Relaxed structures from a DFT study of interstitial H near the interface of amorphous SiO2 on amorphous InGaZnO4 (model 2)

They can include metastable forms and reference structures, such as a clean host or a free molecule. Learned potentials proposed many of the starting structures, and made any amorphous part.

A periodic cell (Ga20HIn20O150Si35Zn20, charge -1), relaxed in r2SCAN:
246
Lattice="11 0 0 0 11 0 0 0 26.7144" pbc="T T T"
O 1.254 6.966 0.025
O 6.895 1.313 0.141
Zn 8.889 1.043 0.177
In 0.043 9.136 0.155
O 3.517 9.051 0.163
Zn 10.579 3.33 0.506
O 7.123 3.841 0.524
O 6.675 6.889 0.72
O 6.792 9.501 0.911
O 9.671 10.502 1
Ga 2.573 10.558 1.121
Zn 2.727 7.606 1.312
Zn 6.045 0.277 1.509
Zn 0.101 6.007 1.537
O 9.382 2.321 1.667
Zn 2.244 2.618 1.677
O 3.971 6.23 1.704
O 9.948 7.903 1.682
O 0.831 4.099 1.838
O 1.468 9.188 1.801
O 4.202 0.025 1.868
O 9.097 5.371 1.915
O 1.551 0.886 2.07
Zn 10.485 0.793 2.448
In 8.377 9.327 2.357
In 7.893 3.452 2.613
In 5.734 6.699 2.605
H 10.359 7.837 2.567
O 1.401 6.774 2.876
O 3.395 3.35 2.955
O 6.525 1.955 3.229
In 2.903 5.326 3.299
O 7.475 7.688 3.429
Ga 4.497 10.193 3.541
O 8.899 10.93 3.548
O 6.81 5.111 3.592
O 6.347 10.261 3.611
Ga 8.648 6.065 3.696
Ga 1.532 8.514 3.653
O 3.463 8.687 3.662
In 0.17 3.704 3.844
Zn 4.735 2.404 3.943
Zn 1.88 0.811 4.174
O 0.167 1.696 4.201
O 9.195 4.155 4.313
O 4.485 6.299 4.441
O 3.805 0.631 4.473
Ga 7.294 0.732 4.472
O 10.005 6.949 4.526
O 0.871 10.022 4.572
Zn 10.067 0.174 5.149
O 1.621 4.711 5.102
Zn 6.906 8.664 5.129
Ga 5.802 5.162 5.286
O 4.609 3.664 5.525
O 1.773 7.801 5.518
Ga 3.7 7.761 5.459
O 8.616 1.446 5.621
O 5.022 9.094 5.849
Ga 2.827 3.653 6.144
In 0.207 6.386 6.132
O 6.639 6.785 6.135
O 8.281 9.648 6.084
O 6.165 1 6.176
O 2.421 1.835 6.322
In 9.071 3.327 6.387
O 7.07 4.269 6.388
Ga 1.071 9.522 6.437
In 4.241 0.182 6.511
O 10.992 0.034 6.899
O 3.951 6.779 7.048
O 9.54 5.342 7.175
O 2.686 9.898 7.232
Zn 7.869 0.456 7.282
Zn 6.17 2.736 7.25
Ga 7.729 5.851 7.328
Ga 0.912 1.532 7.411
O 10.921 3.074 7.397
O 10.864 8.374 7.442
Zn 5.56 7.824 7.463
Ga 9.043 8.89 7.552
O 2.863 4.167 7.896
O 8.057 2.323 8.109
O 1.068 6.141 8.2
Ga 2.97 6.004 8.368
O 8.196 7.467 8.366
O 4.415 0.659 8.578
Zn 10.998 4.55 8.671
O 8.383 10.185 8.765
Zn 3.347 2.541 8.863
O 5.424 3.088 8.993
O 5.424 8.812 9.024
O 1.669 1.465 9.093
O 7.184 5.292 9.069
Ga 0.662 7.853 9.222
In 3.526 9.749 9.156
O 2.579 7.784 9.565
Ga 8.598 2.742 9.797
O 4.171 5.789 9.812
Ga 8.717 6.21 9.811
Ga 5.649 4.673 9.913
O 0.525 9.615 10.018
Zn 9.858 10.604 9.988
O 9.95 1.541 10.17
O 9.487 4.42 10.162
O 10.331 7.107 10.245
In 7.061 8.983 10.256
In 5.277 1.355 10.419
Ga 0.683 2.023 10.514
O 3.703 2.678 10.84
O 1.037 3.837 10.846
O 7.361 2.19 11.096
Ga 3.694 7.117 11.122
O 3.506 10.634 11.052
O 7.885 7.157 11.181
O 6.118 10.639 11.32
O 8.764 9.771 11.502
Ga 2.74 3.943 11.648
In 1.582 10.142 11.736
O 5.897 4.763 11.756
Zn 10.572 4.706 11.908
O 5.301 7.878 11.86
O 0.899 1.121 12.093
O 2.971 5.716 12.23
In 9.666 7.975 12.239
O 2.715 8.303 12.292
In 7.695 0.442 12.388
Zn 6.908 3.406 12.667
In 4.434 9.678 12.721
In 6.688 6.442 12.757
O 10.771 6.321 12.869
Zn 1.465 7.067 13.143
O 0.309 9.086 13.308
O 2.613 3.433 13.426
O 6.214 1.828 13.485
O 10.341 3.476 13.611
O 8.069 4.748 13.55
O 8.164 7.602 13.838
O 2.441 10.538 13.803
O 8.988 0.728 13.874
In 0.966 2.122 13.874
In 3.486 5.104 14.235
O 5.581 10.465 14.224
O 5.295 6.241 14.424
Si 1.15 9.878 14.483
Si 9.173 4.103 14.574
Si 5.627 0.988 14.749
O 0.178 0.08 15.025
O 2.178 6.513 15.065
O 4.178 1.564 15.223
Si 9.54 10.986 15.159
O 8.305 3.033 15.44
Si 8.174 8.117 15.366
O 8.987 9.497 15.37
O 1.642 2.479 15.732
Si 5.312 7.249 15.724
O 4.037 8.243 15.656
O 9.855 5.011 15.763
O 6.614 8.16 15.833
O 1.455 8.934 15.758
Si 2.522 7.768 16.04
O 6.604 1.146 16.054
Si 3.171 2.425 16.119
O 3.874 4.001 16.151
O 9.2 0.789 16.514
Si 7.992 1.853 16.487
O 8.869 7.236 16.516
O 5.112 6.227 16.974
Si 9.392 5.831 17.08
Si 4.652 4.747 17.416
O 2.518 7.47 17.62
O 3.178 1.942 17.656
O 5.911 3.878 17.85
O 8.227 5.068 17.913
O 7.978 2.416 18.004
O 10.547 6.156 18.172
O 0.755 0.76 18.415
Si 7.393 3.822 18.503
O 3.635 4.822 18.646
Si 2.033 1.751 18.769
O 1.409 3.164 19.25
Si 2.565 7.893 19.175
O 9.885 9.74 19.288
O 2.968 9.438 19.405
Si 10.865 0.031 19.573
Si 10.856 6.522 19.722
O 1.131 7.506 19.791
O 2.909 1.059 19.953
O 3.647 7.036 20.002
O 7.348 3.833 20.113
Si 3.793 5.443 20.139
O 9.914 1.105 20.354
O 0.124 5.117 20.506
O 9.704 7.396 20.476
Si 2.577 10.578 20.499
Si 1.264 3.968 20.646
Si 9.316 8.962 20.642
O 0.979 10.506 20.644
O 5.247 5.225 20.732
O 2.651 4.728 21.024
O 7.731 9.004 21.035
Si 6.495 4.436 21.35
Si 9.394 0.571 21.804
O 0.993 2.84 21.772
O 7.776 0.492 21.941
O 9.851 9.967 21.862
O 3.26 10.395 21.92
O 7.386 5.492 22.156
O 5.893 3.252 22.268
Si 7.285 9.959 22.302
O 5.7 9.789 22.416
O 10.021 1.53 22.934
Si 4.414 10.548 23.018
Si 0.459 2.248 23.167
O 4.862 1.066 23.312
O 9.616 4.958 23.378
O 8.84 7.372 23.413
Si 8.255 5.854 23.464
Si 5.295 2.586 23.596
O 7.923 9.703 23.785
O 1.369 1.168 23.98
O 3.928 3.307 24.152
O 0.48 3.467 24.215
O 0.921 5.997 24.337
O 3.849 9.868 24.359
Si 10.761 4.872 24.491
Si 8.916 8.605 24.465
O 6.424 2.728 24.757
O 7.448 5.568 24.802
O 3.17 7.333 24.912
O 10.37 9.06 24.926
Si 4.005 8.652 25.406
Si 2.043 6.308 25.467
O 5.597 8.331 25.452
Si 1.163 1.198 25.608
Si 3.42 3.438 25.683
O 2.759 4.892 25.906
O 8.202 8.116 25.873
O 10.163 4.871 26.022
O 10.698 1.699 26.081
O 2.293 2.324 26.192
O 1.539 10.763 26.241
Si 6.286 2.758 26.38
O 4.683 3.043 26.649
Si 6.738 8.269 26.579
In 8.182 5.588 26.703

A periodic cell (Ga20HIn20O150Si35Zn20, net moment 1 μB), relaxed in HSE06:
246
Lattice="11 0 0 0 11 0 0 0 26.7144" pbc="T T T"
In 8.32 5.658 0.007
O 6.97 1.232 0.136
O 1.487 6.934 0.05
O 3.515 9.09 0.133
Zn 8.967 0.903 0.191
O 7.189 3.795 0.437
Zn 10.54 3.327 0.523
O 6.742 6.884 0.709
O 9.877 10.415 1.009
O 9.893 7.561 1.058
O 7.047 9.412 1.076
Ga 2.558 10.568 1.119
Zn 6.045 0.051 1.337
Zn 0.129 6.113 1.444
Zn 2.818 7.723 1.375
O 9.389 2.235 1.648
Zn 2.179 2.676 1.677
O 4.016 6.34 1.794
O 1.474 9.148 1.763
O 0.785 4.161 1.874
O 8.994 5.154 1.942
O 4.239 10.946 1.879
O 1.605 0.9 2.109
Zn 10.561 0.806 2.425
In 8.921 9.017 2.36
In 7.836 3.343 2.495
In 5.864 6.683 2.592
O 3.446 3.365 2.881
O 1.444 6.743 2.943
O 6.544 1.885 3.24
In 3.028 5.297 3.349
O 7.71 7.535 3.497
H 10.528 8.542 3.524
O 8.968 10.825 3.505
O 6.726 5.045 3.588
Ga 1.209 8.699 3.637
Ga 4.449 10.218 3.599
Ga 8.657 5.849 3.654
O 3.291 8.788 3.711
O 6.292 10.146 3.78
Zn 4.774 2.402 3.921
In 0.055 3.93 3.852
Zn 1.911 0.999 4.243
O 0.185 1.9 4.168
Ga 7.396 0.596 4.312
O 9.002 3.952 4.302
O 10.444 6.085 4.257
O 4.513 6.404 4.435
O 3.833 0.697 4.515
O 0.968 10.274 4.698
Zn 10.153 0.318 5.097
O 1.699 4.719 5.084
Zn 6.857 8.662 5.109
Ga 5.78 5.192 5.284
O 4.554 3.743 5.435
Ga 3.57 7.84 5.397
O 1.607 7.896 5.494
O 8.541 1.348 5.598
O 4.914 9.11 5.89
O 8.227 9.569 6.121
Ga 2.836 3.675 6.158
In 0.286 6.378 6.162
O 6.582 6.792 6.163
O 6.086 1.031 6.339
O 2.381 1.879 6.347
In 8.957 3.272 6.339
O 7.008 4.281 6.433
Ga 1.03 9.623 6.497
In 4.211 0.192 6.559
O 10.922 0.107 6.958
O 9.5 5.394 7.027
O 3.786 6.835 6.994
Zn 7.78 0.392 7.241
Zn 6.168 2.726 7.33
O 10.844 3.132 7.294
Ga 7.693 5.861 7.338
O 2.64 9.945 7.306
Ga 0.852 1.607 7.42
Zn 5.423 7.838 7.426
O 10.832 8.415 7.473
Ga 9.004 8.885 7.595
O 2.882 4.201 7.899
O 8.064 2.32 8.109
O 1.007 6.125 8.188
Ga 2.924 6.036 8.377
O 8.194 7.437 8.374
Zn 10.833 4.586 8.582
O 4.329 0.681 8.651
O 8.323 10.171 8.789
Zn 3.295 2.576 8.911
O 5.397 3.115 9.045
O 5.378 8.793 9.027
O 1.582 1.588 9.102
O 7.16 5.298 9.079
Ga 0.605 7.884 9.246
In 3.505 9.748 9.197
O 2.506 7.778 9.561
Ga 8.565 2.74 9.805
O 4.156 5.844 9.8
Ga 8.662 6.238 9.841
Ga 5.62 4.713 9.932
Zn 9.786 10.625 10.017
O 9.463 4.434 10.12
O 0.457 9.633 10.059
O 9.914 1.556 10.211
O 10.279 7.127 10.255
In 6.992 9.01 10.271
In 5.251 1.395 10.432
Ga 0.636 2.041 10.578
O 3.681 2.69 10.882
O 1.009 3.826 10.954
O 7.329 2.199 11.101
O 3.433 10.588 11.085
Ga 3.644 7.107 11.153
O 7.818 7.189 11.19
O 6.064 10.676 11.288
O 8.683 9.776 11.517
Ga 2.708 3.92 11.724
O 5.897 4.798 11.759
In 1.517 10.137 11.766
Zn 10.544 4.716 11.935
O 5.237 7.901 11.889
O 0.888 1.126 12.139
O 2.971 5.696 12.259
In 9.599 7.997 12.26
O 2.643 8.279 12.286
In 7.604 0.438 12.419
Zn 6.891 3.428 12.68
In 6.635 6.47 12.78
In 4.338 9.664 12.764
O 10.709 6.353 12.852
Zn 1.403 7.072 13.185
O 0.262 9.088 13.317
O 6.181 1.848 13.481
O 2.591 3.446 13.496
O 10.31 3.47 13.621
O 8.049 4.745 13.573
O 8.11 7.609 13.846
O 2.406 10.493 13.817
O 8.916 0.66 13.881
In 0.932 2.14 13.919
O 5.541 10.499 14.178
In 3.448 5.124 14.286
O 5.256 6.253 14.439
Si 1.101 9.871 14.501
Si 9.149 4.095 14.595
Si 5.592 1.007 14.744
O 0.133 0.082 15.013
O 2.135 6.533 15.065
O 4.155 1.595 15.216
Si 9.497 10.951 15.169
Si 8.132 8.099 15.385
O 8.995 9.447 15.393
O 8.303 3.01 15.454
O 3.992 8.258 15.633
Si 5.27 7.271 15.734
O 1.627 2.462 15.763
O 9.851 5.003 15.762
O 6.568 8.187 15.827
O 1.403 8.93 15.773
O 6.577 1.138 16.036
Si 3.159 2.442 16.139
Si 2.487 7.78 16.051
O 3.835 4.03 16.178
O 9.154 0.752 16.517
Si 7.962 1.831 16.495
O 8.779 7.175 16.519
O 5.057 6.259 16.98
Si 9.403 5.815 17.091
Si 4.669 4.76 17.425
O 2.513 7.463 17.617
O 3.207 1.961 17.666
O 5.979 3.918 17.714
O 7.946 2.377 18.012
O 8.316 5.013 17.974
O 10.583 6.204 18.127
O 0.791 0.792 18.393
Si 7.396 3.802 18.49
O 3.756 4.78 18.727
Si 2.065 1.767 18.784
Si 2.588 7.891 19.172
O 9.909 9.776 19.212
O 1.456 3.179 19.271
O 2.988 9.437 19.375
Si 10.889 0.054 19.532
Si 10.875 6.541 19.691
O 1.165 7.497 19.796
O 2.937 1.051 19.95
O 3.689 7.045 19.976
O 7.246 3.818 20.083
Si 3.833 5.463 20.199
O 9.949 1.137 20.307
O 9.718 7.432 20.404
O 0.12 5.127 20.461
Si 2.587 10.568 20.473
Si 9.324 8.995 20.553
O 0.991 10.504 20.596
Si 1.273 3.999 20.652
O 5.248 5.286 20.894
O 7.737 9.047 20.912
O 2.642 4.782 21.039
Si 6.491 4.403 21.386
Si 9.401 0.595 21.74
O 7.78 0.527 21.832
O 0.997 2.889 21.791
O 9.847 9.991 21.78
O 3.245 10.362 21.899
O 7.484 5.348 22.197
Si 7.29 9.993 22.183
O 5.883 3.189 22.251
O 5.709 9.783 22.301
O 10.028 1.531 22.89
Si 4.429 10.495 22.962
Si 0.455 2.253 23.163
O 4.872 1.001 23.3
O 8.76 7.415 23.3
O 9.774 5.102 23.405
Si 8.335 5.859 23.464
Si 5.323 2.51 23.581
O 7.926 9.764 23.668
O 1.362 1.17 23.979
O 3.973 3.232 24.168
O 0.466 3.438 24.246
Si 8.897 8.648 24.339
O 3.886 9.786 24.293
O 1.12 5.929 24.402
Si 10.878 4.896 24.532
O 6.475 2.633 24.719
O 7.593 5.564 24.834
O 10.369 9.079 24.772
O 3.384 7.252 24.953
Si 4.077 8.655 25.414
Si 2.254 6.24 25.514
Si 1.177 1.194 25.605
O 5.67 8.491 25.584
Si 3.508 3.35 25.705
O 8.197 8.187 25.746
O 2.946 4.831 25.984
O 10.726 1.689 26.111
O 10.277 4.9 26.062
O 2.315 2.31 26.214
O 1.558 10.76 26.233
Si 6.369 2.671 26.338
O 4.763 2.894 26.643
Si 6.862 8.302 26.627
In 0.063 8.992 26.701

A periodic cell (Ga20HIn20O150Si35Zn20, charge -1), relaxed in HSE06:
246
Lattice="11 0 0 0 11 0 0 0 26.7144" pbc="T T T"
O 6.979 1.276 0.098
In 8.46 5.773 0.075
O 3.526 9.083 0.13
Zn 8.983 0.895 0.165
O 7.226 3.842 0.441
Zn 10.561 3.337 0.528
O 6.812 6.927 0.705
O 9.861 7.477 0.977
O 9.868 10.375 0.958
O 7.025 9.455 1.069
Ga 2.555 10.56 1.093
Zn 6.022 0.096 1.268
Zn 2.822 7.676 1.381
O 9.403 2.215 1.621
Zn 0.194 6.184 1.595
Zn 2.176 2.698 1.718
O 4.112 6.31 1.736
O 1.44 9.192 1.722
O 0.776 4.162 1.907
O 4.235 10.973 1.855
O 9.005 5.145 2.019
O 1.602 0.914 2.075
In 8.931 8.988 2.337
Zn 10.571 0.779 2.389
In 7.854 3.336 2.476
In 5.892 6.677 2.572
O 3.445 3.405 2.905
O 1.56 6.798 2.866
O 6.535 1.885 3.21
In 2.998 5.361 3.286
H 10.499 8.48 3.433
O 7.678 7.55 3.491
O 8.988 10.822 3.463
O 6.734 5.051 3.634
Ga 1.24 8.594 3.57
Ga 4.455 10.235 3.569
Ga 8.595 5.824 3.729
O 3.32 8.803 3.71
O 6.287 10.156 3.804
Zn 4.769 2.417 3.922
In 0.021 3.937 3.882
Ga 7.423 0.589 4.238
Zn 1.89 0.928 4.178
O 0.198 1.881 4.173
O 8.974 3.834 4.312
O 10.29 6.053 4.406
O 4.491 6.39 4.448
O 3.811 0.703 4.494
O 0.941 10.198 4.637
Zn 10.156 0.317 5.073
O 1.657 4.71 5.119
Zn 6.834 8.655 5.099
Ga 5.748 5.191 5.301
Ga 3.573 7.83 5.392
O 4.555 3.715 5.474
O 1.615 7.869 5.51
O 8.503 1.292 5.597
O 4.906 9.1 5.918
Ga 2.818 3.662 6.148
O 8.204 9.538 6.132
In 0.285 6.345 6.174
O 6.576 6.779 6.185
In 8.927 3.23 6.346
O 6.03 1.036 6.4
O 2.401 1.858 6.394
Ga 1.027 9.577 6.445
In 4.163 0.201 6.549
O 6.987 4.273 6.452
O 10.928 0.071 6.921
O 3.784 6.829 7.016
O 9.475 5.347 7.134
Zn 7.72 0.35 7.214
Zn 6.128 2.731 7.342
O 10.819 3.081 7.307
O 2.611 9.942 7.304
Ga 0.846 1.568 7.415
Ga 7.672 5.836 7.363
Zn 5.417 7.839 7.432
O 10.823 8.393 7.482
Ga 8.997 8.861 7.591
O 2.873 4.177 7.903
O 8.042 2.298 8.118
O 1.002 6.108 8.213
Ga 2.917 6.005 8.375
O 8.169 7.436 8.404
Zn 10.8 4.563 8.568
O 4.291 0.668 8.672
O 8.317 10.159 8.786
Zn 3.266 2.544 8.906
O 1.546 1.558 9.117
O 5.384 3.1 9.078
O 7.134 5.292 9.113
O 5.361 8.772 9.053
Ga 0.595 7.865 9.243
In 3.487 9.735 9.187
O 2.497 7.779 9.584
Ga 8.547 2.731 9.803
O 4.122 5.817 9.825
Ga 8.655 6.223 9.846
Ga 5.596 4.698 9.955
Zn 9.787 10.616 9.996
O 9.444 4.419 10.15
O 0.445 9.614 10.073
In 7.006 9.005 10.247
O 9.884 1.543 10.251
O 10.273 7.112 10.27
In 5.224 1.373 10.437
Ga 0.613 2.032 10.589
O 3.649 2.666 10.891
O 0.992 3.81 10.983
O 7.315 2.197 11.111
O 3.429 10.572 11.092
Ga 3.62 7.107 11.154
O 7.814 7.183 11.201
O 6.066 10.662 11.298
O 8.688 9.77 11.514
Ga 2.698 3.914 11.728
O 5.867 4.787 11.79
In 1.513 10.129 11.771
Zn 10.524 4.713 11.938
O 5.214 7.879 11.908
O 0.876 1.115 12.152
O 2.943 5.694 12.269
In 9.597 7.99 12.255
O 2.63 8.276 12.309
In 7.627 0.442 12.392
Zn 6.883 3.418 12.686
In 6.626 6.468 12.779
In 4.344 9.657 12.76
O 10.694 6.342 12.873
Zn 1.391 7.061 13.192
O 0.247 9.085 13.33
O 6.192 1.828 13.488
O 2.602 3.442 13.508
O 10.308 3.451 13.638
O 8.046 4.731 13.585
O 2.393 10.499 13.828
O 8.892 0.645 13.902
In 0.944 2.134 13.923
O 8.104 7.607 13.854
O 5.518 10.483 14.202
In 3.453 5.13 14.281
O 5.26 6.253 14.452
Si 1.091 9.87 14.507
Si 9.148 4.083 14.604
Si 5.594 0.995 14.747
O 0.123 0.078 15.03
O 2.137 6.527 15.083
O 4.161 1.602 15.21
Si 9.488 10.945 15.184
Si 8.13 8.094 15.391
O 8.998 9.437 15.419
O 8.3 3.011 15.479
O 3.991 8.259 15.639
Si 5.272 7.276 15.741
O 1.636 2.468 15.77
O 9.858 4.997 15.766
O 6.567 8.194 15.838
O 1.399 8.927 15.779
O 6.569 1.133 16.05
Si 3.172 2.451 16.133
Si 2.487 7.781 16.057
O 3.855 4.036 16.18
O 9.145 0.747 16.533
Si 7.953 1.827 16.512
O 8.766 7.159 16.524
O 5.068 6.268 16.992
Si 9.412 5.809 17.092
Si 4.676 4.769 17.431
O 2.524 7.479 17.627
O 3.231 1.968 17.661
O 5.985 3.936 17.753
O 7.931 2.37 18.031
O 8.342 5 17.987
O 10.597 6.215 18.118
O 0.818 0.792 18.377
Si 7.408 3.805 18.516
O 3.747 4.796 18.722
Si 2.083 1.775 18.771
O 1.469 3.189 19.249
Si 2.599 7.904 19.182
O 9.935 9.776 19.191
O 3.01 9.445 19.393
Si 10.911 0.057 19.515
Si 10.885 6.55 19.684
O 1.17 7.513 19.797
O 2.954 1.067 19.941
O 3.692 7.051 19.989
O 7.285 3.842 20.112
Si 3.841 5.468 20.199
O 9.968 1.146 20.274
O 0.137 5.134 20.446
O 9.72 7.438 20.388
Si 9.334 9.005 20.533
Si 2.607 10.588 20.48
Si 1.286 4 20.638
O 1.01 10.518 20.589
O 5.266 5.292 20.872
O 7.745 9.068 20.882
O 2.654 4.778 21.036
Si 6.499 4.414 21.406
Si 9.413 0.609 21.709
O 9.86 10.006 21.748
O 7.792 0.55 21.776
O 1.005 2.875 21.756
O 3.263 10.409 21.908
O 5.864 3.188 22.232
Si 7.302 10.022 22.153
O 7.451 5.353 22.265
O 5.722 9.816 22.28
O 10.039 1.536 22.862
Si 4.45 10.518 22.975
Si 0.468 2.255 23.142
O 4.904 1.016 23.339
O 8.732 7.451 23.288
O 9.781 5.142 23.392
Si 8.341 5.891 23.504
Si 5.329 2.539 23.592
O 7.96 9.818 23.627
O 1.38 1.185 23.957
O 3.976 3.26 24.164
O 0.471 3.452 24.199
Si 8.911 8.69 24.32
O 3.906 9.791 24.289
O 1.133 5.935 24.357
Si 10.89 4.907 24.515
O 6.493 2.711 24.706
O 10.401 9.074 24.733
O 7.667 5.628 24.909
O 3.392 7.265 24.912
Si 4.084 8.654 25.413
Si 2.248 6.271 25.483
Si 1.202 1.212 25.59
O 5.677 8.484 25.568
Si 3.515 3.387 25.707
O 8.205 8.306 25.734
O 2.935 4.862 25.972
O 10.315 4.881 26.043
O 10.747 1.7 26.088
O 2.33 2.335 26.198
O 1.593 10.777 26.194
Si 6.398 2.739 26.333
O 4.785 2.948 26.631
Si 6.87 8.339 26.62
O 1.472 6.99 26.704
In 0.093 8.954 26.674

A periodic cell (Ga20HIn20O150Si35Zn20, charge -1), relaxed in HSE06:
246
Lattice="11 0 0 0 11 0 0 0 26.7144" pbc="T T T"
O 1.436 6.956 0.008
In 8.454 5.818 0.106
O 3.507 9.064 0.127
Zn 8.962 0.961 0.243
O 6.979 1.333 0.217
Zn 10.595 3.337 0.528
O 7.251 3.897 0.521
O 6.759 6.926 0.693
O 9.805 7.514 0.929
O 7.001 9.466 1.026
O 9.838 10.418 0.988
Ga 2.546 10.527 1.093
Zn 6.038 0.098 1.367
Zn 2.774 7.662 1.375
Zn 0.107 6.188 1.576
O 9.443 2.29 1.712
Zn 2.249 2.627 1.684
O 4.037 6.284 1.737
O 1.424 9.153 1.717
O 0.84 4.114 1.889
O 4.213 10.967 1.854
O 1.596 0.878 2.079
O 9.085 5.273 2.113
In 8.843 9.033 2.338
Zn 10.543 0.736 2.432
In 7.911 3.44 2.575
In 5.829 6.665 2.562
O 1.411 6.732 2.925
O 3.401 3.379 2.961
O 6.566 2.013 3.306
In 2.925 5.344 3.277
H 10.449 8.532 3.313
O 7.527 7.643 3.427
O 8.908 10.847 3.5
Ga 1.177 8.547 3.575
Ga 4.429 10.204 3.563
O 6.781 5.088 3.652
O 3.3 8.76 3.682
O 6.264 10.246 3.736
In 0.114 3.708 3.803
Ga 8.589 5.977 3.824
Zn 4.76 2.425 3.961
Zn 1.893 0.822 4.169
O 0.188 1.727 4.197
Ga 7.357 0.668 4.35
O 9.185 4.036 4.399
O 4.454 6.343 4.43
O 3.802 0.68 4.492
O 0.914 10.125 4.644
O 9.755 6.776 4.912
Zn 10.092 0.199 5.112
O 1.548 4.669 5.101
Zn 6.852 8.702 5.051
Ga 5.742 5.189 5.308
Ga 3.563 7.802 5.378
O 4.535 3.721 5.512
O 1.617 7.818 5.523
O 8.562 1.37 5.619
O 4.92 9.088 5.854
Ga 2.774 3.655 6.145
O 8.191 9.606 6.129
In 0.193 6.356 6.239
O 6.568 6.761 6.173
O 6.086 1.021 6.287
O 2.412 1.843 6.396
In 9.008 3.263 6.411
O 7.024 4.256 6.406
In 4.203 0.179 6.528
Ga 1.043 9.524 6.455
O 10.945 0.025 6.93
O 3.801 6.827 7.01
Zn 7.777 0.387 7.242
Zn 6.152 2.726 7.291
O 9.483 5.253 7.309
Ga 7.691 5.828 7.335
O 2.639 9.926 7.283
Ga 0.877 1.51 7.431
O 10.873 3.036 7.396
Zn 5.44 7.837 7.403
O 10.832 8.389 7.516
Ga 9 8.853 7.553
O 2.84 4.176 7.894
O 8.034 2.282 8.136
O 1.014 6.107 8.237
Ga 2.923 6.006 8.363
O 8.174 7.432 8.372
O 4.353 0.647 8.628
Zn 10.891 4.515 8.673
O 8.333 10.141 8.781
Zn 3.286 2.54 8.877
O 5.381 3.092 9.024
O 5.377 8.772 9.02
O 1.603 1.485 9.127
O 7.126 5.289 9.084
In 3.506 9.731 9.173
Ga 0.601 7.853 9.261
O 2.511 7.785 9.588
Ga 8.558 2.71 9.818
O 4.119 5.799 9.813
Ga 8.662 6.19 9.813
Ga 5.599 4.685 9.926
Zn 9.787 10.592 10.006
O 0.437 9.587 10.106
O 9.905 1.522 10.231
O 9.424 4.391 10.205
In 7.019 8.98 10.225
O 10.276 7.076 10.265
In 5.248 1.369 10.409
Ga 0.637 2.003 10.565
O 3.674 2.669 10.864
O 0.997 3.803 10.918
O 7.311 2.162 11.106
Ga 3.624 7.098 11.143
O 3.435 10.572 11.072
O 7.822 7.159 11.174
O 6.062 10.64 11.28
O 8.682 9.747 11.517
Ga 2.702 3.91 11.694
O 5.88 4.766 11.763
In 1.528 10.12 11.774
Zn 10.52 4.686 11.942
O 5.228 7.865 11.879
O 0.885 1.109 12.141
In 9.605 7.961 12.235
O 2.943 5.686 12.252
O 2.653 8.273 12.317
In 7.607 0.405 12.404
Zn 6.888 3.402 12.673
In 4.367 9.649 12.729
In 6.633 6.45 12.753
O 10.713 6.323 12.868
Zn 1.397 7.068 13.198
O 0.259 9.062 13.334
O 6.19 1.823 13.488
O 2.593 3.435 13.474
O 10.312 3.431 13.635
O 8.048 4.708 13.586
O 8.113 7.579 13.837
O 2.389 10.504 13.824
O 8.882 0.624 13.903
In 0.951 2.115 13.914
O 5.533 10.474 14.183
In 3.446 5.117 14.264
O 5.257 6.239 14.428
Si 1.095 9.86 14.507
Si 9.15 4.06 14.603
Si 5.593 0.983 14.742
O 0.118 0.064 15.027
O 2.147 6.518 15.091
O 4.154 1.577 15.204
Si 9.484 10.922 15.182
Si 8.137 8.066 15.374
O 9.006 9.41 15.409
O 8.306 2.987 15.482
O 4.004 8.248 15.634
Si 5.278 7.256 15.721
O 1.642 2.472 15.757
O 9.862 4.97 15.767
O 6.575 8.173 15.816
O 1.415 8.924 15.781
O 6.56 1.122 16.051
Si 3.175 2.441 16.125
Si 2.501 7.776 16.062
O 3.873 4.017 16.165
O 9.133 0.717 16.535
Si 7.95 1.806 16.514
O 8.765 7.132 16.514
O 5.079 6.247 16.973
Si 9.414 5.787 17.09
Si 4.679 4.755 17.425
O 2.546 7.492 17.636
O 3.222 1.966 17.655
O 5.981 3.926 17.784
O 7.926 2.352 18.034
O 8.347 4.978 17.992
O 10.598 6.204 18.114
O 0.814 0.776 18.369
Si 7.412 3.787 18.53
O 3.728 4.791 18.701
Si 2.074 1.766 18.762
Si 2.613 7.891 19.199
O 9.935 9.767 19.189
O 1.447 3.171 19.252
O 3.032 9.427 19.441
Si 10.912 0.045 19.514
Si 10.886 6.54 19.68
O 1.178 7.494 19.797
O 2.952 1.063 19.928
O 3.701 7.023 20
O 7.306 3.822 20.131
Si 3.834 5.436 20.19
O 9.972 1.136 20.275
O 0.126 5.123 20.447
O 9.722 7.43 20.383
Si 9.33 8.995 20.527
Si 2.61 10.594 20.493
Si 1.27 3.985 20.639
O 1.012 10.511 20.588
O 5.251 5.218 20.866
O 7.738 9.056 20.869
O 2.644 4.755 21.028
Si 6.508 4.39 21.422
Si 9.408 0.597 21.705
O 9.854 9.994 21.745
O 7.786 0.54 21.758
O 0.99 2.873 21.771
O 3.258 10.483 21.933
Si 7.284 10.014 22.133
O 5.923 3.164 22.288
O 7.423 5.374 22.274
O 5.702 9.816 22.256
O 10.027 1.52 22.866
Si 4.456 10.529 22.991
Si 0.45 2.249 23.153
O 8.743 7.442 23.293
O 4.969 0.995 23.411
O 9.746 5.111 23.402
Si 8.322 5.891 23.518
O 7.933 9.807 23.608
Si 5.382 2.526 23.651
O 1.366 1.185 23.974
O 4.012 3.241 24.193
O 0.442 3.439 24.221
Si 8.889 8.694 24.314
O 3.882 9.781 24.281
O 1.09 5.929 24.363
Si 10.854 4.894 24.527
O 10.367 9.107 24.742
O 6.519 2.722 24.792
O 7.66 5.634 24.93
O 3.341 7.26 24.907
Si 4.052 8.642 25.402
Si 2.208 6.259 25.488
O 5.642 8.457 25.54
Si 1.197 1.205 25.605
Si 3.527 3.39 25.724
O 8.165 8.302 25.713
O 2.906 4.85 25.957
O 10.751 1.703 26.125
O 10.29 4.878 26.063
O 2.358 2.31 26.211
O 1.571 10.763 26.2
Si 6.41 2.789 26.42
Si 6.831 8.335 26.598
O 4.79 3.011 26.688
In 0.046 8.986 26.685
